Relaxed structures: Fm-3m Li2S(111) on F-43m InP(111)A

4 cells of Li2S(111) on 4 of InP(111)A, with [1-10] along [10-1]; the film is strained by +4.0% and +4.0% in the plane and −1.5% along its normal. The learned potential PET-MAD placed the film on the substrate, for up to three pairs of terminations. DFT then relaxed up to 6 Å on each side of the interface, with the rest of the substrate held and the rest of the film rigid, and the same atoms of each slab alone.

The interface (28 In, 48 Li, 28 P and 24 S atoms), relaxed in r2SCAN+rVV10:
128
Lattice="8.3241 0 0 4.162 7.2089 0 0 0 56" pbc="T T F"
In 2.091 1.187 7.266
P 10.403 6.005 8.344
P 4.055 2.339 8.561
P 8.444 2.329 8.553
P 6.247 6.134 8.565
In 6.249 3.601 9.077
In 10.407 3.769 9.487
In 8.472 7.127 9.492
In 12.339 7.119 9.488
P 6.243 3.603 11.772
P 2.084 3.61 12.017
P 4.159 7.205 12.016
P 8.328 7.207 12.018
In 2.081 1.202 12.785
In 6.243 1.202 12.785
In 4.162 4.806 12.785
In 8.324 4.806 12.785
P 2.081 1.202 15.334
P 6.243 1.202 15.334
P 4.162 4.806 15.334
P 8.324 4.806 15.334
In 4.162 2.403 16.184
In 8.324 2.403 16.184
In 6.243 6.007 16.184
In 10.405 6.007 16.184
P 4.162 2.403 18.732
P 8.324 2.403 18.732
P 6.243 6.007 18.732
P 10.405 6.007 18.732
In 0 0 19.582
In 4.162 0 19.582
In 2.081 3.604 19.582
In 6.243 3.604 19.582
P 0 0 22.131
P 4.162 0 22.131
P 2.081 3.604 22.131
P 6.243 3.604 22.131
In 2.081 1.202 22.98
In 6.243 1.202 22.98
In 4.162 4.806 22.98
In 8.324 4.806 22.98
P 2.077 1.205 25.517
P 6.244 1.208 25.517
P 4.164 4.81 25.518
P 8.327 4.806 25.552
In 4.158 2.404 26.342
In 8.321 2.385 26.398
In 6.23 6.018 26.381
In 10.421 6.022 26.382
P 8.319 2.192 28.945
P 4.156 2.421 28.907
P 6.068 6.131 28.927
P 10.595 6.149 28.929
In 6.354 3.685 29.453
In 10.282 3.695 29.45
In 8.324 7.092 29.462
Li 4.17 5.659 30.497
Li 6.82 0.918 30.703
Li 1.544 0.946 30.76
Li 8.313 4.754 31.76
S 10.326 3.545 32.066
S 6.299 3.557 32.069
S 8.308 7.112 32.067
S 4.155 7.178 32.25
Li 4.155 2.372 32.645
Li 8.303 2.267 32.892
Li 6.13 5.983 32.856
Li 10.494 5.99 32.852
Li 2.078 3.547 34.521
Li 6.219 3.549 34.524
Li 8.31 7.175 34.514
Li 4.149 7.16 34.606
S 4.148 2.355 35.253
S 8.309 2.365 35.319
S 10.381 5.949 35.303
S 6.239 5.95 35.306
Li 2.066 1.151 36.089
Li 6.228 1.151 36.089
Li 4.147 4.755 36.089
Li 8.309 4.755 36.089
Li 4.147 2.353 37.733
Li 8.309 2.353 37.733
Li 6.228 5.957 37.733
Li 10.39 5.957 37.733
S 2.066 1.151 38.521
S 6.228 1.151 38.521
S 4.147 4.755 38.521
S 8.309 4.755 38.521
Li 2.066 3.554 39.309
Li 6.228 3.554 39.309
Li 4.147 7.158 39.309
Li 8.309 7.158 39.309
Li 2.066 1.151 40.953
Li 6.228 1.151 40.953
Li 4.147 4.755 40.953
Li 8.309 4.755 40.953
S 2.066 3.554 41.741
S 6.228 3.554 41.741
S 4.147 7.158 41.741
S 8.309 7.158 41.741
Li 4.147 2.352 42.528
Li 8.309 2.352 42.528
Li 6.228 5.957 42.528
Li 10.39 5.957 42.528
Li 2.066 3.554 44.172
Li 6.228 3.554 44.172
Li 4.147 7.158 44.172
Li 8.309 7.158 44.172
S 4.147 2.353 44.946
S 8.309 2.353 44.946
S 6.228 5.957 44.946
S 10.39 5.957 44.946
Li 2.066 1.15 45.747
Li 6.228 1.15 45.747
Li 4.147 4.755 45.747
Li 8.309 4.755 45.747
Li 4.15 2.356 47.368
Li 8.312 2.356 47.368
Li 6.231 5.96 47.368
Li 10.393 5.96 47.368
S 2.068 1.152 48.184
S 6.23 1.152 48.184
S 4.149 4.757 48.184
S 8.311 4.757 48.184
Li 2.069 3.556 48.775
Li 6.231 3.556 48.775
Li 4.15 7.161 48.775
Li 8.312 7.161 48.775

The strained slab of Fm-3m Li2S(111) alone (48 Li and 24 S atoms), relaxed in r2SCAN+rVV10:
72
Lattice="8.3241 0 0 4.162 7.2089 0 0 0 30.72" pbc="T T F"
Li 2.063 1.152 6.716
Li 6.225 1.152 6.716
Li 4.144 4.756 6.716
Li 8.306 4.756 6.716
S 2.065 3.555 7.305
S 6.227 3.555 7.305
S 4.146 7.16 7.305
S 8.308 7.16 7.305
Li 4.147 2.354 8.122
Li 8.309 2.354 8.122
Li 6.228 5.958 8.122
Li 10.39 5.958 8.122
Li 2.064 3.555 9.742
Li 6.226 3.555 9.742
Li 4.145 7.16 9.742
Li 8.307 7.16 9.742
S 4.146 2.354 10.544
S 8.308 2.354 10.544
S 6.227 5.958 10.544
S 10.389 5.958 10.544
Li 2.064 1.152 11.318
Li 6.226 1.152 11.318
Li 4.145 4.757 11.318
Li 8.307 4.757 11.318
Li 4.145 2.354 12.962
Li 8.307 2.354 12.962
Li 6.226 5.958 12.962
Li 10.389 5.958 12.962
S 2.065 1.152 13.75
S 6.227 1.152 13.75
S 4.146 4.757 13.75
S 8.308 4.757 13.75
Li 2.064 3.555 14.538
Li 6.226 3.555 14.538
Li 4.145 7.16 14.538
Li 8.307 7.16 14.538
Li 2.064 1.152 16.182
Li 6.226 1.152 16.182
Li 4.145 4.757 16.182
Li 8.307 4.757 16.182
S 2.065 3.555 16.97
S 6.227 3.555 16.97
S 4.146 7.16 16.97
S 8.308 7.16 16.97
Li 4.145 2.354 17.758
Li 8.307 2.354 17.758
Li 6.226 5.958 17.758
Li 10.389 5.958 17.758
Li 2.064 3.555 19.401
Li 6.226 3.555 19.401
Li 4.145 7.16 19.401
Li 8.307 7.16 19.401
S 4.146 2.354 20.175
S 8.308 2.354 20.175
S 6.227 5.959 20.175
S 10.389 5.959 20.175
Li 2.065 1.151 20.977
Li 6.227 1.151 20.977
Li 4.146 4.756 20.977
Li 8.308 4.756 20.977
Li 4.149 2.357 22.597
Li 8.31 2.357 22.597
Li 6.229 5.962 22.597
Li 10.391 5.962 22.597
S 2.067 1.154 23.413
S 6.229 1.154 23.413
S 4.148 4.758 23.413
S 8.31 4.758 23.413
Li 2.067 3.558 24.004
Li 6.229 3.558 24.004
Li 4.148 7.162 24.004
Li 8.31 7.162 24.004

The interface (28 In, 48 Li, 28 P and 24 S atoms), relaxed in r2SCAN+rVV10:
128
Lattice="8.3241 0 0 4.162 7.2089 0 0 0 56" pbc="T T F"
P 4.209 2.432 7.497
P 8.28 2.431 7.494
P 6.242 5.951 7.493
In 0.385 0.223 8.594
In 3.786 0.215 8.587
In 2.081 3.165 8.593
In 6.245 3.604 8.569
P 6.245 3.603 11.131
P 10.407 3.626 11.104
P 8.344 7.197 11.103
P 12.468 7.197 11.104
In 2.082 1.201 11.969
In 6.243 1.217 11.954
In 4.178 4.798 11.954
In 8.311 4.798 11.954
P 2.081 1.202 14.51
P 6.243 1.202 14.51
P 4.162 4.806 14.51
P 8.324 4.806 14.51
In 4.162 2.403 15.359
In 8.324 2.403 15.359
In 6.243 6.007 15.359
In 10.405 6.007 15.359
P 4.162 2.403 17.908
P 8.324 2.403 17.908
P 6.243 6.007 17.908
P 10.405 6.007 17.908
In 0 0 18.758
In 4.162 0 18.758
In 2.081 3.604 18.758
In 6.243 3.604 18.758
P 0 0 21.306
P 4.162 0 21.306
P 2.081 3.604 21.306
P 6.243 3.604 21.306
In 2.081 1.202 22.156
In 6.243 1.202 22.156
In 4.162 4.806 22.156
In 8.324 4.806 22.156
P 2.081 1.202 24.705
P 6.243 1.202 24.705
P 4.162 4.806 24.705
P 8.324 4.806 24.705
In 4.172 2.409 25.525
In 8.318 2.406 25.532
In 6.243 6.001 25.531
In 10.409 6.01 25.563
P 8.382 2.418 28.075
P 4.257 2.459 28.081
P 6.282 6.051 28.075
P 10.522 6.077 28.111
In 4.221 0.031 28.851
In 2.138 3.644 28.852
In 6.35 3.667 28.918
In 0.112 0.067 29.127
Li 4.293 2.481 31.003
Li 8.417 2.468 31.093
Li 6.342 6.058 31.093
S 4.188 0.123 31.335
S 2.2 3.569 31.336
Li 10.495 6.063 31.309
S 6.363 3.676 31.49
P 0.186 0.11 31.578
Li 2.196 1.271 32.606
Li 6.415 1.047 32.843
Li 4.109 5.037 32.843
Li 8.529 4.929 32.922
S 10.429 6.026 33.592
Li 12.45 7.192 34.57
Li 10.541 3.881 34.711
Li 8.628 7.196 34.71
Li 6.352 3.672 34.878
S 2.251 1.304 35.136
S 6.389 1.44 35.428
S 4.438 4.82 35.428
S 8.27 4.78 35.472
Li 4.299 2.487 36.162
Li 8.461 2.487 36.162
Li 6.38 6.091 36.162
Li 10.542 6.091 36.162
Li 2.218 1.285 37.806
Li 6.38 1.285 37.806
Li 4.299 4.89 37.806
Li 8.461 4.89 37.806
S 4.299 2.487 38.594
S 8.461 2.487 38.594
S 6.38 6.091 38.594
S 10.542 6.091 38.594
Li 0.137 0.084 39.382
Li 4.299 0.084 39.382
Li 2.218 3.688 39.382
Li 6.38 3.688 39.382
Li 4.299 2.487 41.026
Li 8.461 2.487 41.026
Li 6.38 6.091 41.026
Li 10.542 6.091 41.026
S 0.137 0.084 41.814
S 4.299 0.084 41.814
S 2.218 3.688 41.814
S 6.38 3.688 41.814
Li 2.218 1.285 42.602
Li 6.38 1.285 42.602
Li 4.299 4.89 42.602
Li 8.461 4.89 42.602
Li 0.137 0.084 44.246
Li 4.299 0.084 44.246
Li 2.218 3.688 44.246
Li 6.38 3.688 44.246
S 2.218 1.285 45.019
S 6.38 1.285 45.019
S 4.299 4.889 45.019
S 8.461 4.889 45.019
Li 4.299 2.487 45.821
Li 8.461 2.487 45.821
Li 6.38 6.092 45.821
Li 10.542 6.092 45.821
Li 2.221 1.282 47.441
Li 6.383 1.282 47.441
Li 4.302 4.886 47.441
Li 8.464 4.886 47.441
S 4.301 2.485 48.257
S 8.463 2.485 48.257
S 6.382 6.09 48.257
S 10.544 6.09 48.257
Li 0.139 0.081 48.849
Li 4.301 0.081 48.849
Li 2.22 3.686 48.849
Li 6.382 3.686 48.849
